Relaxed structures from a DFT study of the aqueous equilibrium [VO2(H2O)4]⁺ + C6H8O7 ⇌ [VO(C6H7O7)(OH)(H2O)]⁺ + 3 H2O; ligand, in any protonation state: citrate

They can include metastable forms and fragments. Learned potentials proposed many of the starting structures.

A dissolved species (6 C, 12 H, 11 O and 1 V atoms, charge +1, singlet), relaxed in B3LYP-D4 in a continuum of water:
30
pbc="F F F"
V -1.243 -0.65 1.49
O -0.522 -1.016 -0.122
C 0.521 -0.343 -0.788
C 0.132 -0.071 -2.252
C -0.966 0.928 -2.499
O -1.251 1.036 -3.787
O -1.531 1.602 -1.648
C 1.78 -1.25 -0.834
C 2.333 -1.687 0.501
O 2.794 -0.665 1.226
O 2.388 -2.843 0.873
C 0.778 0.949 -0.002
O 0.186 1.139 1.055
O 1.64 1.775 -0.533
H -0.159 -1.027 -2.713
H 1.013 0.283 -2.809
H 2.576 -0.711 -1.37
H 1.516 -2.147 -1.407
O -0.006 -1.226 2.638
O -2.326 -1.781 1.602
O -1.829 0.599 3.063
O -2.545 0.74 0.628
H -1.957 1.699 -3.923
H 3.14 -0.986 2.081
H 1.758 2.57 0.024
H 0.761 -0.64 2.768
H -2.2 1.455 2.784
H -1.162 0.782 3.747
H -2.192 1.11 -0.225
H -3.424 0.375 0.432

A dissolved species (6 C, 10 H, 10 O and 1 V atoms, charge +1, singlet), relaxed in B3LYP-D4 in a continuum of water:
27
pbc="F F F"
V 1.046 0.336 1.794
O 0.06 1.071 0.477
C -0.505 0.31 -0.567
C -1.801 -0.34 -0.041
C -1.614 -1.045 1.27
O -0.613 -0.934 1.994
O -2.614 -1.801 1.626
C -0.81 1.226 -1.751
C 0.442 1.844 -2.332
O 0.282 2.913 -3.112
O 1.559 1.401 -2.145
C 0.498 -0.806 -0.9
O 1.341 -1.112 -0.066
O 0.314 -1.423 -2.037
H -2.231 -1.043 -0.77
H -2.551 0.451 0.129
H -1.508 2.011 -1.425
H -1.312 0.659 -2.552
O 2.721 0.802 1.414
O 0.738 1.285 3.005
O 1.78 -1.3 2.802
H 3.097 0.369 0.625
H -0.648 3.195 -3.175
H 2.646 -1.635 2.511
H 1.183 -2.068 2.869
H 0.953 -2.155 -2.148
H -2.455 -2.21 2.503

A dissolved species (6 C, 10 H, 10 O and 1 V atoms, charge +1, singlet), relaxed in B3LYP-D4 in a continuum of water:
27
pbc="F F F"
V -1.882 0.265 0.406
O -0.633 -0.361 -0.682
C 0.563 -0.868 -0.127
C 1.58 0.259 0.129
C 1.025 1.416 0.909
O -0.171 1.58 1.155
O 1.936 2.273 1.307
C 1.128 -1.981 -1.006
C 1.449 -1.582 -2.428
O 1.958 -2.609 -3.112
O 1.27 -0.486 -2.921
C 0.102 -1.46 1.248
O -1.094 -1.02 1.576
O 0.782 -2.199 1.924
H 2.462 -0.138 0.651
H 1.93 0.661 -0.835
H 0.407 -2.813 -1.055
H 2.041 -2.386 -0.544
O -2.703 0.951 2.156
O -3.211 -0.339 -0.161
O -2.204 2.067 -0.444
H 1.521 3.022 1.781
H 2.148 -2.333 -4.029
H -2.107 1.36 2.808
H -3.485 1.526 2.08
H -3.11 2.354 -0.653
H -1.7 2.839 -0.13

A dissolved species (6 C, 12 H, 11 O and 1 V atoms, charge +1, singlet), relaxed in B3LYP-D4 in a continuum of water:
30
pbc="F F F"
V -0.597 -0.015 2.38
O 0.21 -0.702 0.502
C 0.082 -0.319 -0.869
C -1.256 0.418 -1.069
C -1.445 1.633 -0.204
O -1.19 1.665 0.997
O -1.94 2.673 -0.837
C 0.071 -1.572 -1.762
C 1.327 -2.413 -1.765
O 1.58 -3.244 -2.61
O 2.12 -2.168 -0.715
C 1.244 0.64 -1.221
O 1.895 1.239 -0.386
O 1.421 0.761 -2.52
H -1.366 0.688 -2.125
H -2.067 -0.282 -0.81
H -0.746 -2.224 -1.412
H -0.158 -1.299 -2.8
O 0.073 -1.233 3.106
O -1.008 1.05 3.745
O -2.188 -0.644 1.875
O 1.202 1.098 2.205
H 0.998 -1.271 0.607
H -2.089 3.415 -0.216
H 2.908 -2.746 -0.721
H 2.13 1.407 -2.714
H -1.51 1.853 3.509
H -2.349 -1.596 1.999
H 1.513 1.19 1.267
H 1.133 1.997 2.566

A dissolved species with 12 outer waters (6 C, 36 H, 23 O and 1 V atoms, charge +1, singlet), relaxed in B3LYP-D4 in a continuum of water:
66
pbc="F F F"
V -0.822 -1.939 0.36
O -0.211 -2.062 -1.345
C 0.722 -1.223 -1.992
C 0.128 -0.769 -3.344
C -1.224 -0.125 -3.147
O -2.202 -0.675 -3.816
O -1.388 0.825 -2.376
C 2.034 -2.002 -2.263
C 2.763 -2.415 -1.003
O 3.201 -1.381 -0.315
O 2.92 -3.583 -0.667
C 0.971 -0.024 -1.06
O 0.469 -0.069 0.073
O 1.683 0.94 -1.518
H 0.045 -1.638 -4.007
H 0.802 -0.033 -3.806
H 2.702 -1.358 -2.854
H 1.786 -2.893 -2.85
O 0.519 -2.733 1.249
O -1.899 -3.09 0.389
O -1.154 -0.964 2.146
O -2.234 -0.541 -0.166
H -3.114 -0.279 -3.556
H 3.504 -1.582 0.634
H 1.715 1.792 -0.852
H 1.287 -2.178 1.462
H -1.62 -0.08 2.073
H -0.291 -0.77 2.593
H -2.001 0.092 -0.875
H -3.19 -0.795 -0.302
O 1.388 -0.272 2.871
H 1.422 0.284 2.072
H 1.499 0.34 3.616
O -4.993 1.067 1.43
H -5.363 1.923 1.166
H -4.047 1.252 1.65
O -2.308 1.452 2.033
H -1.865 1.946 1.292
H -2.15 1.979 2.831
O -4.817 -0.771 -0.523
H -5.011 -0.105 0.193
H -5.333 -1.564 -0.315
O 1.636 2.943 -0.079
H 2.103 2.81 0.79
H 0.665 2.989 0.1
O 3.086 2.623 2.171
H 3.803 1.955 2.026
H 2.605 2.314 2.953
O 3.809 -1.604 2.204
H 3.798 -2.585 2.334
H 2.994 -1.242 2.615
O 3.633 -4.295 1.952
H 4.457 -4.805 1.963
H 3.444 -4.126 1.001
O -1.101 2.763 -0.033
H -1.584 3.607 -0.216
H -1.167 2.236 -0.849
O -4.555 0.122 -3.122
H -4.706 -0.172 -2.19
H -4.669 1.085 -3.11
O 5.125 0.824 1.723
H 5.352 0.835 0.78
H 4.797 -0.085 1.889
O -2.42 5.131 -0.383
H -2.069 5.68 -1.102
H -3.358 5.015 -0.6

A dissolved species with 12 outer waters (6 C, 36 H, 23 O and 1 V atoms, charge +1, singlet), relaxed in B3LYP-D4 in a continuum of water:
66
pbc="F F F"
V -1.742 -1.288 0.519
O -1.425 -1.863 -1.167
C -0.483 -1.349 -2.086
C -1.138 -1.206 -3.466
C -2.28 -0.225 -3.562
O -2.951 -0.334 -4.684
O -2.543 0.622 -2.71
C 0.704 -2.341 -2.234
C 1.564 -2.515 -1.001
O 2.136 -1.395 -0.616
O 1.723 -3.597 -0.446
C -0.001 -0.008 -1.518
O -0.339 0.29 -0.369
O 0.75 0.716 -2.279
H -1.49 -2.195 -3.795
H -0.384 -0.885 -4.202
H 1.355 -1.975 -3.042
H 0.293 -3.314 -2.53
O -0.333 -2.006 1.387
O -2.886 -2.279 0.954
O -1.693 0.067 2.071
O -3.045 0.158 -0.134
H -3.694 0.356 -4.748
H 2.559 -1.419 0.313
H 1.134 1.538 -1.771
H 0.45 -1.438 1.489
H -1.908 1.009 1.838
H -0.787 0.102 2.482
H -2.886 0.387 -1.083
H -4.012 -0.091 -0.042
O 2.665 -3.841 2.218
H 2.4 -3.848 1.273
H 1.811 -3.928 2.7
O 5.219 0.49 1.379
H 4.503 -0.169 1.539
H 5.796 0.076 0.72
O 2.856 4.153 2.515
H 3.441 3.764 1.814
H 2.873 5.109 2.358
O 1.781 2.652 -0.996
H 1.586 3.516 -1.392
H 1.362 2.666 -0.088
O 4.26 2.934 0.5
H 4.576 2.043 0.787
H 3.524 2.763 -0.12
O -1.941 2.717 1.597
H -2.354 2.959 0.752
H -2.426 3.222 2.269
O -5.6 -0.458 0.097
H -5.96 -0.157 0.947
H -5.729 -1.421 0.104
O 0.078 -3.927 3.299
H -0.026 -3.514 4.169
H -0.188 -3.231 2.654
O 0.922 0.265 2.802
H 1.067 0.43 3.746
H 0.985 1.156 2.36
O 3.076 -1.198 1.786
H 2.365 -0.676 2.23
H 2.997 -2.127 2.129
O -4.925 1.363 -4.928
H -4.812 1.956 -5.689
H -4.99 1.955 -4.161
O 0.852 2.619 1.505
H 1.404 3.305 1.955
H -0.095 2.856 1.599

A dissolved species with 12 outer waters (6 C, 34 H, 22 O and 1 V atoms, charge +1, singlet), relaxed in B3LYP-D4 in a continuum of water:
63
pbc="F F F"
V 0.809 0.581 1.464
O -0.166 1.461 0.189
C -1.047 0.778 -0.678
C -2.376 0.546 0.065
C -2.189 -0.143 1.389
O -1.1 -0.189 1.99
O -3.249 -0.701 1.88
C -1.27 1.623 -1.936
C 0.049 1.958 -2.605
O 0.337 3.216 -2.837
O 0.834 1.073 -2.936
C -0.412 -0.593 -0.956
O 0.47 -0.973 -0.184
O -0.897 -1.309 -1.917
H -3.085 -0.029 -0.546
H -2.835 1.527 0.273
H -1.826 2.525 -1.66
H -1.876 1.051 -2.655
O 2.449 0.736 0.82
O 0.83 1.632 2.643
O 1.282 -1.094 2.449
H 2.633 0.375 -0.102
H -0.343 3.885 -2.486
H 2.073 -1.601 2.084
H 0.57 -1.789 2.606
H -0.42 -2.226 -1.943
H -3.042 -1.231 2.769
O -1.187 -4.079 0.515
H -2.056 -3.68 0.275
H -0.608 -3.924 -0.261
O 0.36 -3.533 -1.793
H 1.321 -3.313 -1.604
H 0.353 -4.143 -2.546
O -0.42 -3.067 2.848
H -0.677 -3.454 1.958
H 0.029 -3.78 3.327
O 3.342 -2.432 1.501
H 4.053 -1.744 1.59
H 3.61 -3.169 2.072
O -1.253 5.029 -1.887
H -2.152 5.056 -2.252
H -0.87 5.936 -2.028
O -1.027 4.088 0.79
H -1.142 4.449 -0.113
H -0.726 3.17 0.639
O 4.889 -0.228 1.783
H 5.56 -0.044 1.108
H 4.103 0.294 1.509
O -0.083 7.447 -2.202
H -0.46 8.136 -1.631
H -0.143 7.812 -3.099
O 2.985 -0.063 -1.653
H 3.813 0.318 -1.985
H 2.269 0.35 -2.185
O -2.679 -2.046 3.928
H -1.853 -2.505 3.616
H -3.33 -2.748 4.088
O 2.878 -2.829 -1.25
H 2.926 -1.88 -1.505
H 3.034 -2.807 -0.279
O -3.66 -2.957 -0.066
H -3.649 -2.539 -0.942
H -3.749 -2.213 0.554

A dissolved species with 12 outer waters (6 C, 34 H, 22 O and 1 V atoms, charge +1, singlet), relaxed in B3LYP-D4 in a continuum of water:
63
pbc="F F F"
V 1.1 0.191 1.164
O 0.208 1.329 0.056
C -0.371 0.898 -1.153
C -1.743 0.262 -0.846
C -1.69 -0.764 0.253
O -0.691 -0.938 0.974
O -2.765 -1.46 0.422
C -0.557 2.09 -2.09
C 0.736 2.742 -2.531
O 0.661 3.972 -2.985
O 1.814 2.158 -2.516
C 0.552 -0.193 -1.716
O 1.343 -0.728 -0.934
O 0.384 -0.538 -2.949
H -2.185 -0.195 -1.743
H -2.432 1.054 -0.512
H -1.2 2.828 -1.592
H -1.087 1.77 -3.002
O 2.753 0.765 1.006
O 0.679 0.732 2.604
O 1.71 -1.614 1.691
H 3.216 0.734 0.116
H -0.275 4.384 -2.956
H 2.296 -2.156 1.068
H 1.072 -2.233 2.179
H 1.036 -1.303 -3.238
H -2.689 -2.09 1.267
O 0.181 -3.13 3.146
H -0.756 -3.15 2.845
H 0.173 -2.503 3.904
O -2.552 -2.861 2.497
H -3.232 -3.566 2.639
H -2.66 -2.189 3.229
O 3.916 0.81 -1.386
H 4.701 1.377 -1.434
H 3.206 1.288 -1.869
O 2.005 -2.33 -3.699
H 1.684 -3.222 -3.489
H 2.816 -2.201 -3.14
O -4.409 -4.826 2.903
H -4.001 -5.703 2.977
H -5.04 -4.913 2.171
O -2.242 1.308 2.735
H -2.39 2.16 3.173
H -1.273 1.231 2.663
O -1.639 5.132 -2.929
H -2.342 4.608 -3.343
H -1.59 5.974 -3.451
O 4.115 -1.82 -2.081
H 5.008 -2.027 -2.397
H 4.112 -0.85 -1.882
O 0.129 -0.97 4.897
H 0.432 -0.296 4.257
H 0.618 -0.797 5.716
O 3.231 -3.087 0.18
H 4.005 -3.379 0.685
H 3.596 -2.638 -0.624
O -2.624 -0.926 4.351
H -1.708 -0.975 4.701
H -2.605 -0.111 3.797
O -1.375 7.478 -4.289
H -1.21 7.356 -5.237
H -2.156 8.052 -4.25
